Relaxed structures from a DFT study of a free-standing (111) film of 5 cation layers cut from polar orthorhombic (Pca21) Hf0.5Zr0.5O2; polar axis c, Hf and Zr in alternate planes, with 2 × (O replaced by NH) on each face per 45 Å² cell

They can include metastable forms, forms that only their symmetry keeps from distorting, and reference structures, such as a clean host or a free molecule. Many lattices were held, and may come from another functional. Learned potentials proposed many of the starting structures, and made any amorphous part.

A film (4 H, 10 Hf, 4 N, 36 O and 10 Zr atoms), relaxed in r2SCAN+rVV10:
64
Lattice="7.1419 0 0 3.5415 6.3552 0 0 0 30" pbc="T T F"
H 8.588 5.8 7.02
H 3.622 2.477 7.11
N 8.687 5.744 8.034
O 1.079 0.011 8.058
N 3.574 2.571 8.13
O 6.934 2.568 8.714
Zr 3.49 4.901 8.949
Zr 1.784 1.599 9.027
Hf 5.202 1.391 9.11
Hf 7.257 4.595 9.32
O 3.415 0.282 9.784
O 9.036 3.719 9.889
O 5.241 4.424 9.869
O 6.461 0.096 10.221
O 4.68 2.073 10.954
O 1.558 1.449 11.072
O 7.247 4.601 11.397
Zr 3.495 0.475 11.93
Zr 5.364 3.72 12.017
O 3.384 4.507 12.021
Hf 8.845 3.355 12.084
Hf 7.181 0.265 12.192
O 6.959 2.303 12.684
O 5.432 5.784 12.749
O 5.211 0.141 12.865
O 2.943 2.077 13.154
O 8.263 4.066 13.936
O 5.146 3.508 14.063
O 7.246 0.239 14.342
Zr 7.053 2.49 14.877
O 3.39 0.149 14.966
Zr 8.93 5.72 14.97
Hf 3.604 2.271 15.14
Hf 5.235 5.399 15.096
O 5.443 1.443 15.697
O 3.351 4.294 15.653
O 1.627 2.106 15.807
O 6.522 4.089 16.134
O 4.661 6.056 16.931
O 8.721 5.544 17.031
O 3.68 2.254 17.292
Zr 3.401 4.451 17.829
Zr 1.801 1.4 17.957
O 6.895 2.148 17.953
Hf 5.216 1.051 18.059
Hf 7.171 4.293 18.104
O 6.92 6.312 18.636
N 8.975 3.441 18.715
O 5.161 4.107 18.844
O 10.035 6.093 19.158
O 4.575 1.738 19.942
O 1.563 1.131 20.008
O 7.188 4.367 20.352
Hf 8.713 3.02 20.797
Zr 5.309 3.487 20.809
Zr 3.462 0.118 20.859
O 3.304 4.089 21.108
Hf 10.561 6.345 21.06
O 6.848 2.114 21.518
O 5.265 5.513 21.662
O 8.714 6.139 21.809
N 2.685 1.746 22.328
H 3.33 2.271 22.911
H 2.138 1.188 22.98

A film (4 H, 10 Hf, 4 N, 36 O and 10 Zr atoms), relaxed in r2SCAN+rVV10:
64
Lattice="7.1419 0 0 3.5415 6.3552 0 0 0 30" pbc="T T F"
H 0.886 0.176 6.986
H 8.539 5.864 7.049
N 4.709 6.316 7.945
N 8.664 5.783 8.059
O 3.578 2.538 8.354
O 6.88 2.597 8.712
Zr 3.45 4.91 9.028
Hf 5.178 1.421 9.123
Zr 1.828 1.635 9.077
Hf 7.185 4.631 9.303
O 3.401 0.306 9.84
O 8.961 3.742 9.864
O 5.194 4.469 9.934
O 6.481 0.129 10.234
O 4.719 2.069 11.016
O 1.552 1.484 11.103
O 7.22 4.611 11.408
Zr 3.488 0.497 11.975
Zr 5.352 3.732 12.047
O 3.36 4.524 12.013
Hf 8.816 3.387 12.109
Hf 7.17 0.288 12.22
O 6.955 2.317 12.728
O 5.413 5.807 12.779
O 5.207 0.138 12.894
O 2.933 2.108 13.182
O 8.251 4.085 13.966
O 5.131 3.532 14.095
O 7.232 0.254 14.374
Zr 7.042 2.509 14.912
O 3.38 0.17 14.985
Zr 8.92 5.738 15.002
Hf 5.224 5.421 15.125
Hf 3.592 2.293 15.169
O 5.43 1.462 15.726
O 3.338 4.314 15.686
O 1.617 2.124 15.839
O 6.514 4.112 16.166
O 4.653 6.077 16.963
O 8.71 5.566 17.065
O 3.67 2.274 17.324
Zr 3.391 4.473 17.86
Zr 1.792 1.422 17.991
O 6.885 2.17 17.985
Hf 5.206 1.072 18.093
Hf 7.161 4.315 18.137
N 8.965 3.463 18.748
O 6.911 6.334 18.671
O 5.151 4.128 18.877
O 10.027 6.115 19.191
O 1.554 1.154 20.042
O 4.566 1.76 19.976
O 7.179 4.389 20.386
Hf 8.704 3.042 20.831
Zr 5.3 3.51 20.841
Zr 3.453 0.141 20.895
Hf 7.011 0.011 21.093
O 3.296 4.111 21.14
O 6.839 2.136 21.552
O 5.256 5.535 21.696
O 8.705 6.161 21.843
N 2.676 1.769 22.363
H 3.32 2.294 22.946
H 2.129 1.211 23.014

A film (4 H, 10 Hf, 4 N, 36 O and 10 Zr atoms), relaxed in r2SCAN+rVV10:
64
Lattice="7.1419 0 0 3.5415 6.3552 0 0 0 30.1" pbc="T T F"
H 0.761 0.198 7.011
H 3.625 2.465 7.239
N 4.59 6.33 7.967
N 3.558 2.565 8.258
O 8.659 5.725 8.3
O 6.876 2.584 8.821
Zr 3.467 4.842 9.044
Hf 5.202 1.311 9.216
Zr 1.763 1.591 9.152
Hf 7.223 4.604 9.407
O 3.38 0.288 9.883
O 8.992 3.688 9.971
O 5.187 4.515 10.016
O 6.539 0.124 10.324
O 4.695 2.067 11.034
O 1.571 1.457 11.201
O 7.229 4.594 11.481
Zr 3.481 0.48 12.041
Zr 5.346 3.715 12.119
O 3.364 4.504 12.129
Hf 8.827 3.361 12.19
Hf 7.183 0.266 12.297
O 6.949 2.303 12.792
O 5.429 5.78 12.862
O 5.205 0.14 12.958
O 2.949 2.086 13.258
O 8.249 4.07 14.041
O 5.138 3.512 14.168
O 7.238 0.242 14.453
Zr 7.044 2.492 14.983
O 3.384 0.154 15.069
Zr 8.923 5.724 15.074
Hf 3.597 2.276 15.247
Hf 5.228 5.402 15.201
O 5.434 1.446 15.803
O 3.342 4.299 15.758
O 1.621 2.111 15.912
O 6.513 4.093 16.241
O 4.656 6.06 17.038
O 8.714 5.549 17.136
O 3.673 2.259 17.4
Zr 3.394 4.457 17.935
Zr 1.795 1.406 18.063
O 6.888 2.153 18.061
Hf 5.21 1.055 18.166
Hf 7.163 4.299 18.212
O 6.914 6.317 18.743
N 8.968 3.447 18.821
O 5.154 4.113 18.951
O 10.028 6.098 19.265
O 4.569 1.743 20.05
O 1.557 1.137 20.114
O 7.182 4.373 20.461
Hf 8.706 3.025 20.905
Zr 5.302 3.493 20.915
Zr 3.456 0.124 20.969
O 3.298 4.096 21.213
Hf 10.555 6.35 21.168
O 6.843 2.119 21.625
O 5.259 5.519 21.772
O 8.708 6.146 21.918
N 2.679 1.753 22.436
H 3.323 2.28 23.018
H 2.132 1.196 23.089

A film (4 H, 10 Hf, 4 N, 36 O and 10 Zr atoms), relaxed in r2SCAN+rVV10:
64
Lattice="7.1419 0 0 3.5415 6.3552 0 0 0 30" pbc="T T F"
H 8.583 5.803 6.999
H 3.611 2.489 7.091
O 1.064 0.019 8.041
N 8.677 5.749 8.013
N 3.563 2.579 8.111
O 6.923 2.576 8.694
Zr 3.478 4.908 8.935
Zr 1.774 1.605 9.008
Hf 5.193 1.396 9.087
Hf 7.248 4.602 9.299
O 3.405 0.289 9.762
O 5.232 4.432 9.849
O 9.025 3.724 9.871
O 6.446 0.105 10.205
O 4.667 2.081 10.931
O 1.548 1.453 11.054
O 7.237 4.613 11.376
Zr 3.485 0.484 11.909
Zr 5.357 3.724 11.986
O 3.375 4.516 12
Hf 8.834 3.363 12.069
Hf 7.169 0.277 12.179
O 6.952 2.316 12.664
O 5.425 5.788 12.74
O 5.199 0.156 12.847
O 2.928 2.084 13.136
O 8.251 4.082 13.92
O 5.133 3.502 14.027
O 7.236 0.254 14.325
Zr 7.04 2.514 14.873
O 3.381 0.164 14.956
Hf 5.236 5.392 15.036
Zr 8.922 5.732 14.963
Hf 3.6 2.281 15.12
O 3.358 4.31 15.619
O 5.432 1.452 15.686
O 1.624 2.131 15.789
O 6.48 4.1 16.112
O 4.643 6.064 16.887
O 8.726 5.53 17.018
O 3.661 2.287 17.273
Zr 3.445 4.495 17.783
Zr 1.804 1.367 17.893
O 6.937 2.163 17.92
Hf 5.229 1.08 18.043
Hf 7.158 4.321 18.145
O 6.893 6.353 18.537
O 9.005 3.436 18.645
O 5.15 4.095 18.76
O 10.048 6.087 19.1
O 1.586 1.177 19.942
O 4.648 1.713 19.903
N 7.218 4.364 20.283
Zr 3.479 0.088 20.834
Hf 8.712 3.013 20.824
Zr 5.393 3.503 20.8
O 3.304 4.092 20.98
Hf 10.552 6.337 21.037
O 6.88 2.078 21.555
O 5.247 5.528 21.646
O 8.733 6.159 21.818
N 2.678 1.754 22.34
H 3.355 2.253 22.911
H 2.141 1.196 23.001

A film (4 H, 10 Hf, 4 N, 36 O and 10 Zr atoms), relaxed in r2SCAN+rVV10:
64
Lattice="7.1419 0 0 3.5415 6.3552 0 0 0 30" pbc="T T F"
H 8.583 5.81 6.983
H 3.619 2.487 7.072
O 1.076 0.022 8.02
N 8.683 5.754 7.997
N 3.571 2.582 8.092
O 6.931 2.579 8.679
Zr 3.487 4.91 8.909
Zr 1.782 1.609 8.99
Hf 5.2 1.4 9.072
Hf 7.254 4.606 9.285
O 3.413 0.293 9.749
O 5.237 4.436 9.832
O 9.034 3.729 9.853
O 6.46 0.107 10.183
O 4.677 2.084 10.917
O 1.558 1.458 11.036
O 7.243 4.612 11.361
Zr 3.491 0.489 11.896
Zr 5.362 3.726 11.98
O 3.382 4.519 11.987
Hf 8.843 3.365 12.05
Hf 7.178 0.276 12.152
O 6.96 2.312 12.646
O 5.429 5.794 12.72
O 5.21 0.156 12.825
O 2.94 2.089 13.123
O 8.254 4.081 13.898
O 5.144 3.51 14.019
O 7.239 0.253 14.307
Zr 7.049 2.495 14.844
O 3.388 0.159 14.933
Zr 8.927 5.728 14.93
Hf 5.234 5.403 15.033
Hf 3.588 2.278 15.124
O 3.37 4.31 15.611
O 5.434 1.451 15.683
O 1.619 2.136 15.762
O 6.497 4.099 16.094
O 4.667 6.053 16.894
O 8.727 5.514 16.977
O 3.658 2.284 17.289
Zr 3.449 4.488 17.777
O 6.915 2.173 17.92
Hf 5.228 1.057 18.012
Zr 1.794 1.356 17.983
Hf 7.162 4.301 18.051
O 8.976 3.477 18.641
O 6.955 6.302 18.563
O 5.179 4.132 18.773
O 10.03 6.065 19.076
O 4.651 1.726 19.878
N 1.58 1.155 19.989
O 7.211 4.332 20.251
Zr 3.443 0.111 20.806
Zr 5.34 3.468 20.776
Hf 8.7 2.946 20.872
O 3.328 4.067 20.96
Hf 10.606 6.329 20.995
O 6.845 2.148 21.595
O 5.294 5.462 21.656
O 8.737 6.146 21.722
N 2.734 1.762 22.369
H 3.407 2.256 22.948
H 2.223 1.165 23.017

A film (4 H, 10 Hf, 4 N, 36 O and 10 Zr atoms), relaxed in r2SCAN+rVV10:
64
Lattice="7.1419 0 0 3.5415 6.3552 0 0 0 30" pbc="T T F"
H 8.601 5.826 6.997
H 6.899 2.462 7.371
N 8.683 5.782 8.013
O 4.669 6.318 8.066
O 3.537 2.458 8.24
N 6.918 2.592 8.389
Zr 1.803 1.62 8.996
Zr 3.47 4.985 9.009
Hf 5.118 1.423 9.057
Hf 7.231 4.609 9.252
O 3.396 0.266 9.782
O 8.984 3.722 9.838
O 5.224 4.347 9.835
O 6.466 0.158 10.194
O 1.543 1.468 11.042
O 4.698 2.043 10.965
O 7.215 4.589 11.36
Zr 3.487 0.475 11.912
O 3.369 4.523 11.93
Zr 5.349 3.713 11.975
Hf 8.824 3.369 12.057
Hf 7.168 0.288 12.188
O 6.955 2.312 12.68
O 5.413 5.79 12.735
O 5.202 0.123 12.842
O 2.931 2.093 13.125
O 8.259 4.076 13.918
O 5.124 3.509 14.025
O 7.228 0.248 14.328
O 3.377 0.164 14.941
Zr 7.036 2.516 14.877
Hf 5.232 5.393 15.034
Zr 8.915 5.729 14.965
Hf 3.594 2.284 15.114
O 3.354 4.309 15.625
O 5.425 1.453 15.68
O 1.621 2.124 15.786
O 6.485 4.107 16.108
O 4.645 6.061 16.889
O 8.723 5.534 17.021
O 3.657 2.285 17.272
Zr 3.443 4.496 17.784
Zr 1.801 1.367 17.892
O 6.935 2.164 17.913
Hf 5.225 1.083 18.044
Hf 7.156 4.323 18.146
O 6.89 6.354 18.54
O 9.002 3.437 18.645
O 5.148 4.092 18.76
O 10.047 6.09 19.1
O 1.583 1.179 19.943
O 4.646 1.713 19.905
N 7.215 4.364 20.284
Zr 3.476 0.089 20.835
Hf 8.71 3.014 20.825
Zr 5.391 3.503 20.801
O 3.302 4.093 20.98
Hf 10.549 6.339 21.038
O 6.877 2.079 21.557
O 5.244 5.529 21.647
O 8.73 6.159 21.818
N 2.676 1.755 22.342
H 3.354 2.254 22.911
H 2.14 1.198 23.003
